Relaxed crystal structures

SnSe (Pnma), relaxed in r2SCAN:
{"group": "Pnma", "cell": {"a": 11.679, "b": 4.124, "c": 4.7}, "sites": [["Sn", "4c", 0.1201, 0.25, 0.1249], ["Se", "4c", 0.8521, 0.25, 0.4879]]}

SnSe (Pmn21), relaxed in r2SCAN:
{"group": "Pmn2_1", "cell": {"a": 4.203, "b": 6.291, "c": 4.477}, "sites": [["Sn", "2a", 0, 0.2266, 0.08], ["Se", "2a", 0, 0.7901, 0.0028]]}

SnSe (Ama2), relaxed in r2SCAN:
{"group": "Ama2", "cell": {"a": 4.207, "b": 12.053, "c": 4.472}, "sites": [["Sn", "4b", 0.25, 0.1281, 0.09], ["Se", "4b", 0.25, 0.3516, 0.0085]]}

SnSe (Fm-3m), relaxed in r2SCAN:
{"group": "Fm-3m", "cell": {"a": 6.017}, "sites": [["Sn", "4a", 0, 0, 0], ["Se", "4b", 0.5, 0.5, 0.5]]}

SnSe (P213), relaxed in r2SCAN:
{"group": "P2_13", "cell": {"a": 6.122}, "sites": [["Sn", "4a", 0.0162, 0.0162, 0.0162], ["Se", "4a", 0.5214, 0.5214, 0.5214]]}

SnSe (C2/m), relaxed in r2SCAN:
{"group": "C2/m", "cell": {"a": 24.532, "b": 4.171, "c": 4.566, "beta": 101.67}, "sites": [["Sn", "4i", 0.0658, 0, 0.4059], ["Sn", "4i", 0.6897, 0, 0.0417], ["Se", "4i", 0.1778, 0, 0.4308], ["Se", "4i", 0.5774, 0, 0.8238]]}

WSe2 (P63/mmc), relaxed in r2SCAN:
{"group": "P6_3/mmc", "cell": {"a": 3.315, "c": 13.721}, "sites": [["W", "2c", "1/3", "2/3", 0.25], ["Se", "4f", "1/3", "2/3", 0.6289]]}

SnSe (Pmn21), relaxed in r2SCAN:
{"group": "Pmn2_1", "cell": {"a": 4.13, "b": 18.132, "c": 4.669}, "sites": [["Sn", "2a", 0, 0.0837, 0.105], ["Sn", "2a", 0, 0.7603, 0.3647], ["Sn", "2a", 0, 0.4041, 0.3701], ["Se", "2a", 0, 0.9344, -0.006], ["Se", "2a", 0, 0.6106, 0.4725], ["Se", "2a", 0, 0.2554, 0.472]]}
